Relaxed structures: I4/mmm In(101) on P63/mcm Zr5Si3(10-10)

10 cells of In(101) on 2 of Zr5Si3(10-10), with [1-3-1] along [0001]; the film is strained by −3.1% and −4.0% in the plane and +5.6% along its normal. The learned potential PET-MAD placed the film on the substrate, for up to three pairs of terminations. DFT then relaxed up to 6 Å on each side of the interface, with the rest of the substrate held and the rest of the film rigid, and the same atoms of each slab alone.

The interface (In50Si24Zr40), relaxed in r2SCAN+rVV10:
114
Lattice="5.5519 0 0 0 15.9706 0 0 0 40.32" pbc="T T F"
Si 4.166 0.907 7.418
Zr 1.386 1.825 7.42
Zr 4.159 6.162 7.418
Si 1.383 7.08 7.415
Si 4.166 8.893 7.418
Zr 1.386 9.811 7.42
Zr 4.159 14.148 7.418
Si 1.383 15.066 7.415
Zr 4.164 2.984 9.074
Zr 1.388 5.001 9.074
Zr 4.164 10.969 9.074
Zr 1.388 12.987 9.074
Zr 0.001 0 9.691
Zr 2.776 0.001 9.689
Zr 0.001 7.985 9.691
Zr 2.776 7.986 9.689
Si 1.389 2.439 10.013
Si 4.163 5.546 10.013
Si 1.389 10.424 10.013
Si 4.163 13.531 10.013
Si 4.165 1.565 11.57
Si 1.39 6.419 11.569
Si 4.165 9.55 11.57
Si 1.39 14.404 11.569
Zr 0.001 3.993 11.943
Zr 2.776 3.994 11.943
Zr 0.001 11.979 11.943
Zr 2.776 11.979 11.943
Zr 1.388 1.014 12.496
Zr 4.164 6.972 12.496
Zr 1.388 8.999 12.496
Zr 4.164 14.957 12.496
Zr 4.164 2.027 14.252
Si 1.388 3.107 14.252
Si 4.164 4.878 14.252
Zr 1.388 5.958 14.252
Zr 4.164 10.013 14.252
Si 1.388 11.092 14.252
Si 4.164 12.864 14.252
Zr 1.388 13.943 14.252
Zr 1.405 0.982 15.968
Zr 4.139 7.002 15.969
Zr 1.364 8.973 15.976
Zr 4.183 14.981 15.977
Zr 5.548 3.992 16.535
Zr 2.773 3.993 16.555
Zr 2.774 11.978 16.554
Zr 5.55 11.976 16.572
Si 4.193 1.547 16.955
Si 1.349 6.437 16.955
Si 4.126 9.533 16.969
Si 1.419 14.42 16.971
Si 1.386 2.416 18.336
Si 4.156 5.567 18.34
Si 1.384 10.396 18.367
Si 4.165 13.556 18.368
Zr 0.058 0.006 18.899
Zr 2.838 0.012 18.914
Zr 2.705 7.968 18.91
Zr 5.483 7.979 18.904
Zr 4.203 3.008 19.378
Zr 1.335 4.974 19.379
Zr 4.113 10.993 19.41
Zr 1.428 12.959 19.415
In 1.666 2.117 20.964
In 3.853 5.839 20.975
In 1.066 10.075 21.016
In 4.458 13.901 21.014
In 4.358 0.954 21.654
In 1.175 7.041 21.656
In 3.946 8.909 21.671
In 1.591 15.023 21.685
In 2.796 11.956 22.205
In 0.028 4.014 22.26
In 1.369 9.548 24.316
In 4.183 14.46 24.335
In 1.442 0.033 24.468
In 4.243 1.652 24.51
In 1.27 6.379 24.526
In 4.09 8.026 24.48
In 1.524 3.103 24.636
In 4.003 4.933 24.627
In 4.273 11.142 24.623
In 1.31 12.907 24.607
In 4.227 1.588 27.592
In 1.451 3.185 27.592
In 4.227 4.782 27.592
In 1.451 6.379 27.592
In 4.227 7.976 27.592
In 1.451 9.573 27.592
In 4.227 11.17 27.592
In 1.451 12.767 27.592
In 4.227 14.364 27.592
In 1.451 15.961 27.592
In 0.538 1.564 30.407
In 3.314 3.161 30.407
In 0.538 4.758 30.407
In 3.314 6.355 30.407
In 0.538 7.952 30.407
In 3.314 9.549 30.407
In 0.538 11.146 30.407
In 3.314 12.743 30.407
In 0.538 14.34 30.407
In 3.314 15.937 30.407
In 2.4 1.556 33.207
In 5.176 3.153 33.207
In 2.4 4.75 33.207
In 5.176 6.347 33.207
In 2.4 7.944 33.207
In 5.176 9.541 33.207
In 2.4 11.138 33.207
In 5.176 12.736 33.207
In 2.4 14.333 33.207
In 5.176 15.93 33.207

The strained slab of I4/mmm In(101) alone (In50), relaxed in r2SCAN+rVV10:
50
Lattice="5.5519 0 0 0 15.9706 0 0 0 25.6" pbc="T T F"
In 5.367 0.335 7.117
In 2.591 1.932 7.117
In 5.367 3.529 7.117
In 2.591 5.126 7.117
In 5.367 6.723 7.117
In 2.591 8.32 7.117
In 5.367 9.917 7.117
In 2.591 11.514 7.117
In 5.367 13.111 7.117
In 2.591 14.708 7.117
In 1.653 0.326 9.954
In 4.429 1.923 9.954
In 1.653 3.52 9.954
In 4.429 5.117 9.954
In 1.653 6.714 9.954
In 4.429 8.311 9.954
In 1.653 9.909 9.954
In 4.429 11.506 9.954
In 1.653 13.103 9.954
In 4.429 14.7 9.954
In 3.53 0.314 12.795
In 0.754 1.911 12.795
In 3.53 3.508 12.795
In 0.754 5.105 12.795
In 3.53 6.702 12.795
In 0.754 8.299 12.795
In 3.53 9.897 12.795
In 0.754 11.494 12.795
In 3.53 13.091 12.795
In 0.754 14.688 12.795
In 5.393 0.29 15.611
In 2.617 1.887 15.611
In 5.393 3.484 15.611
In 2.617 5.081 15.611
In 5.393 6.678 15.611
In 2.617 8.275 15.611
In 5.393 9.872 15.611
In 2.617 11.469 15.611
In 5.393 13.066 15.611
In 2.617 14.663 15.611
In 1.703 0.283 18.411
In 4.479 1.88 18.411
In 1.703 3.477 18.411
In 4.479 5.074 18.411
In 1.703 6.671 18.411
In 4.479 8.268 18.411
In 1.703 9.865 18.411
In 4.479 11.462 18.411
In 1.703 13.059 18.411
In 4.479 14.656 18.411

The interface (In50Si24Zr40), relaxed in r2SCAN+rVV10:
114
Lattice="5.5519 0 0 0 15.9706 0 0 0 40.32" pbc="T T F"
Zr 4.162 2.934 7.387
Zr 1.386 5.057 7.386
Zr 4.162 10.919 7.387
Zr 1.386 13.042 7.386
Zr 0.003 0.003 7.818
Zr 2.774 0.003 7.816
Zr 0.003 7.988 7.818
Zr 2.774 7.988 7.816
Si 1.391 2.45 8.097
Si 4.166 5.539 8.093
Si 1.391 10.436 8.097
Si 4.166 13.525 8.093
Si 4.165 1.529 9.743
Si 1.39 6.458 9.742
Si 4.165 9.514 9.743
Si 1.39 14.443 9.742
Zr 0 3.994 10.08
Zr 2.776 3.995 10.079
Zr 0 11.979 10.08
Zr 2.776 11.98 10.079
Zr 1.387 1.022 10.66
Zr 4.162 6.963 10.659
Zr 1.387 9.007 10.66
Zr 4.162 14.949 10.659
Zr 4.164 2.027 12.402
Si 1.388 3.107 12.402
Si 4.164 4.878 12.402
Zr 1.388 5.958 12.402
Zr 4.164 10.013 12.402
Si 1.388 11.092 12.402
Si 4.164 12.864 12.402
Zr 1.388 13.943 12.402
Zr 1.388 1.014 14.158
Zr 4.164 6.972 14.158
Zr 1.388 8.999 14.158
Zr 4.164 14.957 14.158
Zr 0.001 3.994 14.697
Zr 2.776 3.992 14.697
Zr 0.008 11.974 14.733
Zr 2.784 11.983 14.732
Si 4.16 1.553 15.068
Si 1.384 6.432 15.068
Si 4.162 9.548 15.096
Si 1.386 14.408 15.096
Si 1.391 2.44 16.62
Si 4.167 5.546 16.62
Si 1.41 10.423 16.653
Si 4.186 13.534 16.653
Zr 0.001 0.016 16.994
Zr 2.769 0.006 16.998
Zr 2.777 7.969 16.994
Zr 5.545 7.98 16.997
Zr 4.173 3.006 17.501
Zr 1.397 4.98 17.501
Zr 4.197 10.985 17.611
Zr 1.421 12.971 17.611
Si 4.125 0.965 19.176
Si 1.347 7.021 19.175
Zr 1.376 1.953 19.305
Zr 4.151 6.033 19.305
Si 4.18 8.869 19.274
Zr 1.392 9.717 19.296
Zr 4.167 14.239 19.296
Si 1.404 15.087 19.274
In 3.195 11.641 20.61
In 0.418 12.314 20.606
In 4.156 3.175 20.693
In 1.379 4.811 20.692
In 5.457 0.102 21.52
In 2.68 7.885 21.52
In 5.548 9.353 21.957
In 2.772 14.606 21.956
In 1.806 2.274 22.37
In 4.583 5.716 22.368
In 3.597 11.171 23.637
In 0.821 12.784 23.629
In 3.876 1.255 24.345
In 1.094 6.733 24.35
In 3.802 8.196 24.574
In 1.033 15.761 24.572
In 3.344 4.585 24.75
In 0.568 3.405 24.754
In 0.98 9.922 24.836
In 3.763 14.037 24.832
In 2.723 0.017 27.476
In 5.499 1.614 27.476
In 2.723 3.211 27.476
In 5.499 4.808 27.476
In 2.723 6.405 27.476
In 5.499 8.002 27.476
In 2.723 9.6 27.476
In 5.499 11.197 27.476
In 2.723 12.794 27.476
In 5.499 14.391 27.476
In 1.81 1.59 30.291
In 4.586 3.187 30.291
In 1.81 4.784 30.291
In 4.586 6.381 30.291
In 1.81 7.978 30.291
In 4.586 9.575 30.291
In 1.81 11.172 30.291
In 4.586 12.769 30.291
In 1.81 14.366 30.291
In 4.586 15.963 30.291
In 3.672 1.583 33.091
In 0.896 3.18 33.091
In 3.672 4.777 33.091
In 0.896 6.374 33.091
In 3.672 7.971 33.091
In 0.896 9.568 33.091
In 3.672 11.165 33.091
In 0.896 12.762 33.091
In 3.672 14.359 33.091
In 0.896 15.956 33.091

The interface (In50Si24Zr40), relaxed in r2SCAN+rVV10:
114
Lattice="5.5519 0 0 0 15.9706 0 0 0 40.32" pbc="T T F"
Si 1.388 2.424 7.259
Si 4.164 5.566 7.264
Si 1.388 10.409 7.259
Si 4.164 13.552 7.264
Zr 0.004 0.004 7.617
Zr 2.769 0.005 7.62
Zr 0.004 7.989 7.617
Zr 2.769 7.991 7.62
Zr 4.163 2.988 8.102
Zr 1.382 5.007 8.096
Zr 4.163 10.973 8.102
Zr 1.382 12.992 8.096
Si 4.164 0.918 9.875
Zr 1.387 1.976 9.934
Zr 4.162 6.011 9.936
Si 1.386 7.067 9.875
Si 4.164 8.903 9.875
Zr 1.387 9.961 9.934
Zr 4.162 13.996 9.936
Si 1.386 15.052 9.875
Zr 4.16 2.982 11.65
Zr 1.387 5.004 11.65
Zr 4.16 10.967 11.65
Zr 1.387 12.989 11.65
Zr 0 0 12.199
Zr 2.776 0 12.199
Zr 0 7.985 12.199
Zr 2.776 7.985 12.199
Si 1.388 2.439 12.585
Si 4.164 5.546 12.585
Si 1.388 10.425 12.585
Si 4.164 13.531 12.585
Si 4.164 1.554 14.119
Si 1.388 6.432 14.119
Si 4.164 9.539 14.119
Si 1.388 14.417 14.119
Zr 0 3.993 14.505
Zr 2.776 3.993 14.505
Zr 0 11.978 14.505
Zr 2.776 11.978 14.505
Zr 1.389 1.013 15.055
Zr 4.165 6.968 15.072
Zr 1.388 9.003 15.071
Zr 4.166 14.958 15.056
Zr 4.171 2.06 16.782
Si 1.395 3.153 16.808
Zr 1.397 5.961 16.788
Zr 4.172 10.009 16.789
Si 4.172 12.817 16.808
Zr 1.396 13.91 16.783
Si 4.169 4.896 16.861
Si 1.392 11.074 16.86
Zr 1.394 0.967 18.329
Zr 4.17 15 18.332
Zr 4.159 6.967 18.643
Zr 1.383 9.001 18.639
Zr 0.017 3.899 19.183
Zr 2.785 3.918 19.194
Zr 0.009 12.051 19.196
Zr 2.793 12.068 19.18
Si 4.166 1.458 19.389
Si 1.378 6.381 19.39
Si 4.154 9.586 19.39
Si 1.391 14.511 19.39
In 1.415 1.27 21.231
In 4.192 14.693 21.234
In 4.226 5.661 21.466
In 1.45 10.305 21.464
In 4.194 2.645 21.923
In 1.468 7.377 21.905
In 4.244 8.589 21.905
In 1.419 13.321 21.924
In 1.424 4.318 22.022
In 4.199 11.647 22.022
In 1.479 0.798 24.178
In 4.254 15.166 24.181
In 4.312 5.484 24.55
In 1.535 10.482 24.549
In 4.262 2.259 24.892
In 1.507 3.866 24.938
In 1.562 7.154 24.942
In 4.338 8.812 24.941
In 4.281 12.099 24.938
In 1.484 13.706 24.894
In 3.497 0.804 27.684
In 0.721 2.401 27.684
In 3.497 3.998 27.684
In 0.721 5.595 27.684
In 3.497 7.192 27.684
In 0.721 8.789 27.684
In 3.497 10.386 27.684
In 0.721 11.983 27.684
In 3.497 13.58 27.684
In 0.721 15.177 27.684
In 5.361 0.779 30.499
In 2.584 2.377 30.499
In 5.361 3.974 30.499
In 2.584 5.571 30.499
In 5.361 7.168 30.499
In 2.584 8.765 30.499
In 5.361 10.362 30.499
In 2.584 11.959 30.499
In 5.361 13.556 30.499
In 2.584 15.153 30.499
In 1.671 0.772 33.299
In 4.447 2.369 33.299
In 1.671 3.966 33.299
In 4.447 5.563 33.299
In 1.671 7.16 33.299
In 4.447 8.757 33.299
In 1.671 10.354 33.299
In 4.447 11.952 33.299
In 1.671 13.549 33.299
In 4.447 15.146 33.299
